Relaxed surfaces of FeTa2O6 (P42/mnm)

Miller indices refer to the conventional cell with roughly a = 4.8 Å, c = 9.2 Å. A slab's termination, or an adsorbate's site, needn't be the most stable one. Unless it was free, the lattice is the bulk crystal's, which may come from another functional.

A (110) slab (16 Fe, 96 O and 32 Ta atoms), relaxed in r2SCAN+rVV10:
144
Lattice="9.1076 0 0 0 13.4556 0 0 0 27.7714" pbc="T T F"
O 1.568 3.362 7.4
O 4.554 3.362 7.392
O 7.54 3.362 7.4
O 1.568 10.09 7.4
O 4.554 10.09 7.392
O 7.54 10.09 7.4
Ta 2.993 3.364 8.504
Ta 6.115 3.364 8.504
Ta 2.993 10.092 8.504
Ta 6.115 10.092 8.504
Fe 0 3.358 8.583
Fe 0 10.086 8.583
O 0 1.216 8.713
O 2.92 1.319 8.66
O 6.188 1.319 8.66
O 2.917 5.409 8.655
O 6.191 5.409 8.655
O 0 5.505 8.73
O 0 7.944 8.713
O 2.92 8.047 8.66
O 6.188 8.047 8.66
O 2.917 12.136 8.655
O 6.191 12.136 8.655
O 0 12.233 8.73
Ta 1.559 0 9.055
Fe 4.554 0.003 9.122
Ta 7.549 0 9.055
Ta 1.559 6.727 9.055
Fe 4.554 6.731 9.122
Ta 7.549 6.727 9.055
O 4.554 3.367 9.968
O 4.554 10.095 9.968
O 1.619 3.364 10.104
O 7.489 3.364 10.104
O 1.619 10.092 10.104
O 7.489 10.092 10.104
O 1.594 0.001 10.893
O 7.514 0.001 10.893
O 1.594 6.729 10.893
O 7.514 6.729 10.893
O 4.554 0.002 11.052
O 4.554 6.73 11.052
Fe 4.554 3.365 11.877
Fe 4.554 10.093 11.877
Ta 1.551 3.365 11.997
Ta 7.557 3.365 11.997
Ta 1.551 10.092 11.997
Ta 7.557 10.092 11.997
O 0 2.081 12.122
O 0 4.649 12.123
O 0 8.808 12.122
O 0 11.377 12.123
O 2.927 1.955 12.17
O 6.181 1.955 12.17
O 2.926 4.774 12.169
O 6.181 4.774 12.169
O 2.927 8.683 12.17
O 6.181 8.683 12.17
O 2.926 11.502 12.169
O 6.181 11.502 12.169
Fe 0 0 12.34
Fe 0 6.728 12.34
Ta 3.015 0.001 12.403
Ta 6.092 0.001 12.403
Ta 3.015 6.729 12.403
Ta 6.092 6.729 12.403
O 4.554 0.001 13.621
O 4.554 6.728 13.621
O 1.604 0.002 13.685
O 7.503 0.002 13.685
O 1.604 6.73 13.685
O 7.503 6.73 13.685
O 1.605 3.365 14.085
O 4.554 3.363 14.15
O 7.503 3.365 14.085
O 1.605 10.093 14.085
O 4.554 10.091 14.15
O 7.503 10.093 14.085
Fe 0 3.361 15.429
Ta 3.015 3.364 15.368
Ta 6.093 3.364 15.368
Fe 0 10.089 15.429
Ta 3.015 10.092 15.368
Ta 6.093 10.092 15.368
O 0 1.284 15.648
O 2.927 1.41 15.602
O 6.181 1.41 15.602
O 2.926 5.319 15.6
O 6.181 5.319 15.6
O 0 5.444 15.647
O 0 8.012 15.648
O 2.927 8.138 15.602
O 6.181 8.138 15.602
O 2.926 12.047 15.6
O 6.181 12.047 15.6
O 0 12.172 15.647
Ta 1.55 0 15.773
Ta 7.557 0 15.773
Ta 1.55 6.728 15.773
Ta 7.557 6.728 15.773
Fe 4.554 0.001 15.893
Fe 4.554 6.728 15.893
O 4.554 3.367 16.718
O 4.554 10.095 16.718
O 1.593 3.365 16.877
O 7.515 3.365 16.877
O 1.593 10.093 16.877
O 7.515 10.093 16.877
O 1.619 -0.001 17.666
O 7.489 -0.001 17.666
O 1.619 6.727 17.666
O 7.489 6.727 17.666
O 4.554 6.726 17.802
O 4.554 13.453 17.802
Fe 4.554 3.367 18.647
Fe 4.554 10.094 18.647
Ta 1.559 3.363 18.715
Ta 7.549 3.363 18.715
Ta 1.559 10.091 18.715
Ta 7.549 10.091 18.715
O 0 2.142 19.047
O 0 8.87 19.047
O 2.917 2.044 19.112
O 6.19 2.044 19.112
O 0 4.581 19.051
O 2.919 4.682 19.113
O 6.189 4.682 19.113
O 2.917 8.771 19.112
O 6.19 8.771 19.112
O 0 11.309 19.051
O 2.919 11.409 19.113
O 6.189 11.409 19.113
Fe 0 6.725 19.189
Fe 0 13.452 19.189
Ta 2.993 0 19.265
Ta 6.115 0 19.265
Ta 2.993 6.727 19.265
Ta 6.115 6.727 19.265
O 4.554 0 20.378
O 1.57 6.726 20.373
O 4.554 6.728 20.378
O 7.538 6.726 20.373
O 1.57 13.454 20.373
O 7.538 13.454 20.373

A (100) slab (8 Fe, 48 O and 16 Ta atoms), relaxed in r2SCAN+rVV10:
72
Lattice="4.7573 0 0 0 9.1076 0 0 0 33.516" pbc="T T F"
O 3.104 2.823 7.38
O 3.104 6.285 7.38
O 2.915 0 7.474
Fe 3.446 4.554 7.927
Ta 2.42 1.544 8.524
Ta 2.42 7.564 8.524
O 1.06 2.743 9.213
O 1.06 6.364 9.213
O 1.218 0 9.258
O 3.864 4.554 9.896
O 3.607 1.579 9.951
O 3.607 7.529 9.951
Fe 0.019 0 10.806
Ta 0.048 3.012 10.795
Ta 0.048 6.096 10.795
O 0.992 4.554 11.638
O 1.034 1.632 11.77
O 1.034 7.475 11.77
O 3.402 2.939 12.212
O 3.402 6.168 12.212
O 3.34 0 12.319
Ta 2.418 1.551 13.187
Fe 2.442 4.554 13.197
Ta 2.418 7.557 13.187
O 1.485 0 14.079
O 1.42 2.948 14.157
O 1.42 6.16 14.157
O 3.795 1.623 14.599
O 3.795 7.484 14.599
O 3.883 4.554 14.67
Fe 0.038 0 15.558
Ta 0.044 3.005 15.571
Ta 0.044 6.102 15.571
O 1.032 1.613 16.539
O 0.952 4.554 16.475
O 1.032 7.494 16.539
O 3.331 0 17.042
O 3.41 2.941 16.978
O 3.41 6.167 16.978
Ta 2.422 1.549 17.946
Ta 2.422 7.559 17.946
Fe 2.416 4.554 17.959
O 1.505 0 18.847
O 1.416 2.93 18.917
O 1.416 6.177 18.917
O 3.799 1.606 19.36
O 3.863 4.554 19.438
O 3.799 7.501 19.36
Fe 0.064 0 20.32
Ta 0.039 3.003 20.33
Ta 0.039 6.105 20.33
O 0.962 4.554 21.198
O 1.024 1.614 21.305
O 1.024 7.493 21.305
O 3.413 2.921 21.747
O 3.413 6.186 21.747
O 3.37 0 21.879
Ta 2.427 1.542 22.722
Fe 2.398 4.554 22.71
Ta 2.427 7.566 22.722
O 1.485 0 23.621
O 1.228 2.975 23.566
O 1.228 6.133 23.566
O 3.438 1.81 24.304
O 3.596 4.554 24.259
O 3.438 7.297 24.304
Ta 0.041 3.01 24.993
Ta 0.041 6.098 24.993
Fe 1.067 0 25.592
O 0.536 4.554 26.043
O 0.725 1.731 26.137
O 0.725 7.376 26.137

A (101) slab (12 Fe, 72 O and 24 Ta atoms), relaxed in r2SCAN+rVV10:
108
Lattice="9.5145 0 0 0 10.2752 0 0 0 27.7959" pbc="T T F"
O 4.159 0.547 7.509
O 8.918 0.547 7.509
O 1.168 3.876 7.669
O 5.924 3.876 7.669
Fe 0.087 2.317 7.787
Fe 4.844 2.317 7.787
O 3.985 8.129 8.77
O 8.743 8.129 8.77
Ta 4.614 9.907 9.048
Ta 9.372 9.907 9.048
O 3.305 2.934 9.066
O 8.062 2.934 9.066
Ta 2.13 4.583 9.085
Ta 6.887 4.583 9.085
O 1.387 6.33 9.094
O 6.144 6.33 9.094
O 1.213 1.091 9.188
O 5.971 1.09 9.187
O 3.754 5.421 9.952
O 8.511 5.421 9.952
Ta 0.014 7.082 10.212
Ta 4.772 7.083 10.212
O 3.419 0.247 10.327
O 8.176 0.246 10.327
O 1.004 8.861 10.416
O 5.761 8.861 10.416
Ta 2.368 1.924 10.497
Ta 7.125 1.924 10.496
O 1.323 3.69 10.541
O 6.08 3.69 10.541
O 3.38 7.647 11.603
O 8.137 7.647 11.603
O 3.736 2.524 11.751
O 8.493 2.523 11.75
Fe 4.633 4.472 11.798
Fe 9.389 4.472 11.797
O 0.956 6.294 11.82
O 5.713 6.294 11.82
Fe 2.319 9.488 11.831
Fe 7.076 9.488 11.831
O 1.34 1.137 11.959
O 6.097 1.137 11.958
O 3.23 5.108 13.031
O 7.987 5.108 13.032
Ta 2.313 6.933 13.065
Ta 7.07 6.933 13.065
O 3.795 10.208 13.163
O 8.552 10.208 13.163
Ta 4.686 1.695 13.263
Ta 9.443 1.695 13.263
O 0.939 3.417 13.375
O 5.697 3.417 13.375
O 1.336 8.573 13.42
O 6.093 8.573 13.42
O 3.317 2.459 14.421
O 8.075 2.459 14.421
O 3.715 7.576 14.376
O 8.472 7.576 14.376
Ta 2.306 4.181 14.534
Ta 7.064 4.182 14.535
O 1.416 5.942 14.634
O 6.174 5.942 14.634
Ta 4.69 9.216 14.728
Ta 9.447 9.216 14.728
O 0.851 0.768 14.765
O 5.609 0.767 14.765
O 3.719 4.738 15.837
O 8.476 4.738 15.838
Fe 2.256 1.403 15.998
Fe 7.013 1.403 15.999
O 1.357 3.351 16.046
O 6.114 3.351 16.046
Fe 4.696 6.66 15.966
Fe 9.453 6.66 15.966
O 3.334 9.856 15.975
O 8.091 9.856 15.975
O 1 8.504 16.193
O 5.757 8.504 16.192
O 3.702 2.185 17.255
O 8.46 2.185 17.255
Ta 4.746 3.951 17.3
Ta 9.504 3.951 17.301
O 3.382 7.29 17.38
O 8.139 7.29 17.38
O 1.04 5.629 17.471
O 5.797 5.629 17.471
Ta 2.391 9.068 17.582
Ta 7.148 9.067 17.582
O 1.374 0.455 17.845
O 6.132 0.455 17.845
O 3.591 4.783 18.608
O 8.348 4.783 18.608
Ta 4.508 1.292 18.711
Ta 9.265 1.291 18.711
O 0.925 2.941 18.732
O 5.683 2.941 18.731
Ta 2.236 6.244 18.749
Ta 6.992 6.244 18.749
O 3.764 9.821 18.7
O 8.522 9.82 18.7
O 1.605 8.022 19.026
O 6.363 8.022 19.026
Fe 2.466 3.559 20.009
Fe 7.223 3.558 20.009
O 3.546 1.999 20.127
O 8.302 1.999 20.127
O 1.784 5.33 20.289
O 6.54 5.329 20.289

A (111) slab (16 Fe, 96 O and 32 Ta atoms), relaxed in r2SCAN+rVV10:
144
Lattice="10.2752 0 0 4.4051 12.7141 0 0 0 27.5221" pbc="T T F"
O 9.809 0.424 6.816
O 11.559 6.066 6.971
Fe 9.81 5.757 7.608
O 6.6 8.265 7.846
O 4.495 2.056 7.887
O 4.007 7.364 7.914
O 5.468 10.755 8.046
O 8.626 4.446 8.137
O 10.76 10.421 8.065
Ta 2.606 6.143 8.218
Ta 4.853 12.585 8.166
O 2.126 0.797 8.322
O 3.499 4.485 8.339
Ta 4.938 8.974 8.618
O 7.297 0.991 8.712
O 9.352 7.298 8.658
Ta 2.876 2.564 8.776
Ta 5.717 1.522 9.317
O 1.17 3.333 9.279
Ta 7.748 7.972 9.34
Fe 7.401 11.675 9.292
Fe 5.224 5.231 9.362
O 13.574 9.57 9.35
O 8.305 9.861 9.403
O 9.248 12.462 9.418
O 6.22 3.484 9.463
O 6.981 6.128 9.536
Ta 10.156 10.676 9.658
Ta 7.935 4.361 9.845
O 9.936 0.098 9.856
O 12.201 6.467 9.892
O 5.789 8.654 10.232
O 3.649 2.287 10.374
O 8.844 2.727 10.518
O 10.998 9.028 10.548
Fe 8.126 0.726 10.61
O 9.642 5.167 10.628
Fe 10.277 7.132 10.641
O 11.822 11.473 10.555
O 4.446 5.578 11.041
O 6.636 11.91 11.005
Ta 10.612 3.488 11.096
Ta 12.72 9.833 11.106
O 6.215 1.39 11.266
O 8.37 7.786 11.26
O 1.057 1.712 11.552
O 3.253 8.068 11.622
O 4.148 10.728 11.636
O 2 4.386 11.651
O 7.155 4.652 11.836
Ta 4.821 12.56 11.793
Ta 2.67 6.228 11.884
O 9.307 10.982 11.869
Fe 5.122 8.904 12.174
Fe 2.913 2.549 12.272
O 9.03 0.456 12.516
O 11.236 6.808 12.508
O 3.921 0.734 12.733
O 4.846 3.357 12.744
Ta 5.574 5.196 12.703
O 6.124 7.095 12.731
Ta 7.751 11.553 12.679
O 6.996 9.707 12.753
O 9.998 3.658 12.991
O 12.137 10.019 13.006
Ta 5.645 1.593 13.097
Ta 7.847 7.98 13.108
O 5.82 12.247 13.394
O 3.666 5.875 13.453
Fe 8.099 4.313 13.75
O 8.766 6.292 13.748
O 7.396 2.356 13.754
O 9.59 8.709 13.771
Fe 10.25 10.689 13.767
O 10.962 12.646 13.765
O 2.263 2.754 14.128
O 4.417 9.128 14.069
Ta 8.309 0.694 14.422
Ta 10.511 7.021 14.411
O 6.219 4.985 14.515
O 8.357 11.345 14.531
O 10.032 1.554 14.787
Ta 10.607 3.449 14.841
O 11.362 5.295 14.766
O 12.233 7.907 14.788
Ta 12.785 9.805 14.814
O 13.512 11.645 14.776
O 4.924 1.833 15.004
O 7.121 8.195 15.01
Fe 2.96 6.099 15.349
Fe 5.169 12.455 15.251
O 9.051 4.02 15.648
Ta 5.413 8.775 15.639
Ta 3.264 2.442 15.729
O 11.205 10.348 15.683
O 3.934 4.275 15.886
O 4.829 6.935 15.9
O 6.083 10.617 15.872
O 2.621 0.576 15.971
O 7.737 0.898 16.254
O 9.988 7.215 16.259
Ta 5.638 5.169 16.414
Ta 7.746 11.515 16.427
O 1.446 3.093 16.516
O 3.635 9.423 16.48
Fe 5.824 1.559 16.91
Fe 8.081 7.869 16.879
O 8.716 9.835 16.892
O 6.535 3.529 16.965
O 7.359 5.974 16.973
O 9.515 12.275 17.002
O 0.029 0.004 17.148
O 2.293 6.347 17.289
O 6.157 8.535 17.63
O 4.017 2.191 17.667
Ta 10.425 10.64 17.673
Ta 8.199 4.325 17.864
O 11.378 8.874 17.984
O 9.109 2.541 18.104
O 10.05 5.141 18.12
O 12.139 11.518 18.056
Ta 8.236 0.766 18.202
Fe 10.955 3.329 18.227
O 4.784 5.436 18.17
Ta 10.61 7.029 18.18
Fe 13.135 9.77 18.16
O 6.913 11.67 18.243
Ta 5.206 12.44 18.746
O 6.655 1.298 18.807
Ta 3.145 6.029 18.904
O 9.007 7.704 18.861
O 1.55 1.493 19.201
O 4.585 10.52 19.183
Ta 5.477 8.86 19.303
Ta 3.228 2.418 19.356
O 9.734 10.554 19.381
O 2.618 4.25 19.478
O 7.594 4.581 19.455
O 9.456 0.232 19.633
O 4.073 7.641 19.607
O 11.757 6.736 19.675
Fe 8.548 9.245 19.911
O 6.8 8.936 20.549
O 4.143 1.863 20.706
